Relaxed structures: Fd-3m Ge(111) on P63/mmc InGaO3(0001)

3 cells of Ge(111) on 4 of InGaO3(0001), with [11-2] along [11-20]; the film is strained by −4.1% and −4.1% in the plane and +2.4% along its normal. The learned potential PET-MAD placed the film on the substrate, for up to three pairs of terminations. DFT then relaxed up to 6 Å on each side of the interface, with the rest of the substrate held and the rest of the film rigid, and the same atoms of each slab alone.

The interface (Ga12Ge42H3In12O36), relaxed in r2SCAN+rVV10:
105
Lattice="-6.643 0 0 3.3215 -5.753 0 0 0 57.6" pbc="T T F"
O -2.057 -3.109 7.263
O -3.718 -0.233 7.263
Ga -1.288 -4.582 7.963
Ga -2.949 -1.706 7.963
O -1.617 -4.769 9.745
O -3.278 -1.892 9.745
O 1.619 -4.818 9.828
O -0.042 -1.941 9.828
In 1.618 -2.9 10.783
In -0.043 -0.024 10.783
In 0.03 -5.734 10.939
In -1.631 -2.858 10.939
O -3.312 -3.828 11.87
O -0.011 -3.84 11.947
O -4.972 -0.952 11.87
O -1.672 -0.963 11.947
Ga -3.322 -3.835 13.864
Ga 0 -3.835 13.864
O -1.661 -2.877 13.864
O 1.661 -2.877 13.864
Ga -4.982 -0.959 13.864
Ga -1.661 -0.959 13.864
O -3.322 0 13.864
O 0 0 13.864
O -3.322 -3.835 15.819
O 0 -3.835 15.819
O -4.982 -0.959 15.819
O -1.661 -0.959 15.819
In -1.661 -2.877 16.871
In 1.661 -2.877 16.871
In -3.322 0 16.871
In 0 0 16.871
O -1.661 -4.794 17.922
O 1.661 -4.794 17.922
O -3.322 -1.918 17.922
O 0 -1.918 17.922
Ga -1.661 -4.794 19.877
Ga 1.661 -4.794 19.877
O -1.661 -2.877 19.877
O 1.661 -2.877 19.877
Ga -3.322 -1.918 19.877
Ga 0 -1.918 19.877
O -3.322 0 19.877
O 0 0 19.877
O 1.605 -4.793 21.842
O -0.007 -1.929 21.789
O -1.606 -4.797 21.932
O -3.332 -1.913 21.853
In 1.663 -2.887 22.735
In -0.039 -0.027 22.8
In -1.663 -2.844 22.925
In -3.329 -0.02 23.044
O -1.661 -0.948 23.9
O -3.32 -3.923 23.996
O -5.1 -1.037 24.027
O 0.054 -3.453 24.16
Ga 0.572 -2.016 25.339
Ga -3.305 -4.299 25.806
O -4.732 -3.025 26.324
O -0.281 -0.504 26.25
Ge -1.432 -4.279 27.557
Ge -1.147 -0.535 27.94
Ge -4.653 -2.582 28.138
Ge -3.553 -0.47 28.432
Ge -0.299 -2.563 28.836
Ge -3.395 -4.422 28.995
Ge -3.543 -0.563 31.009
Ge -0.255 -2.521 31.262
Ge -3.537 -4.431 31.372
Ge 0.843 -4.461 32.095
Ge -2.473 -2.441 32.1
Ge -5.708 -0.62 32.087
Ge 0.884 -4.433 34.531
Ge -2.438 -2.515 34.531
Ge -5.76 -0.598 34.531
Ge -1.331 -4.433 35.428
Ge -4.652 -2.515 35.428
Ge -1.331 -0.598 35.428
Ge -1.331 -4.433 37.877
Ge -4.652 -2.515 37.877
Ge -1.331 -0.598 37.877
Ge -3.545 -4.433 38.774
Ge -0.224 -2.515 38.774
Ge -3.545 -0.598 38.774
Ge -3.545 -4.433 41.223
Ge -0.224 -2.515 41.223
Ge -3.545 -0.598 41.223
Ge 0.883 -4.433 42.12
Ge -2.438 -2.515 42.12
Ge -5.76 -0.598 42.12
Ge 0.885 -4.438 44.564
Ge -2.437 -2.52 44.564
Ge -5.759 -0.602 44.564
Ge -1.329 -4.439 45.461
Ge -4.65 -2.522 45.461
Ge -1.329 -0.604 45.461
Ge -1.329 -4.44 47.899
Ge -4.651 -2.522 47.899
Ge -1.329 -0.605 47.899
Ge -3.543 -4.441 48.761
Ge -0.222 -2.523 48.761
Ge -3.543 -0.605 48.761
H -3.541 -4.44 50.3
H -0.219 -2.522 50.3
H -3.541 -0.605 50.3

The strained slab of Fd-3m Ge(111) alone (Ge42H3), relaxed in r2SCAN+rVV10:
45
Lattice="-6.643 0 0 3.3215 -5.753 0 0 0 35.84" pbc="T T F"
Ge -1.377 -4.434 6.477
Ge -1.373 -0.602 6.477
Ge -4.696 -2.517 7.548
Ge -3.501 -4.606 7.746
Ge -0.459 -2.526 7.746
Ge -3.496 -0.438 7.746
Ge -3.589 -4.442 10.208
Ge -0.276 -2.519 10.208
Ge -3.588 -0.595 10.21
Ge 0.842 -4.427 11.132
Ge -2.498 -2.521 11.129
Ge -5.801 -0.614 11.129
Ge 0.832 -4.44 13.567
Ge -2.49 -2.522 13.567
Ge -5.811 -0.605 13.567
Ge -1.382 -4.44 14.464
Ge -4.704 -2.522 14.464
Ge -1.382 -0.605 14.464
Ge -1.382 -4.44 16.912
Ge -4.704 -2.522 16.912
Ge -1.382 -0.605 16.912
Ge -3.597 -4.44 17.809
Ge -0.275 -2.522 17.809
Ge -3.597 -0.605 17.809
Ge -3.597 -4.44 20.258
Ge -0.275 -2.522 20.258
Ge -3.597 -0.605 20.258
Ge 0.832 -4.44 21.155
Ge -2.49 -2.522 21.155
Ge -5.811 -0.605 21.155
Ge 0.833 -4.444 23.599
Ge -2.488 -2.527 23.599
Ge -5.81 -0.609 23.599
Ge -1.38 -4.446 24.496
Ge -4.702 -2.529 24.496
Ge -1.38 -0.611 24.496
Ge -1.381 -4.447 26.934
Ge -4.702 -2.529 26.934
Ge -1.381 -0.611 26.934
Ge -3.595 -4.447 27.797
Ge -0.273 -2.53 27.797
Ge -3.595 -0.612 27.797
H -3.593 -4.447 29.335
H -0.271 -2.529 29.335
H -3.593 -0.611 29.335
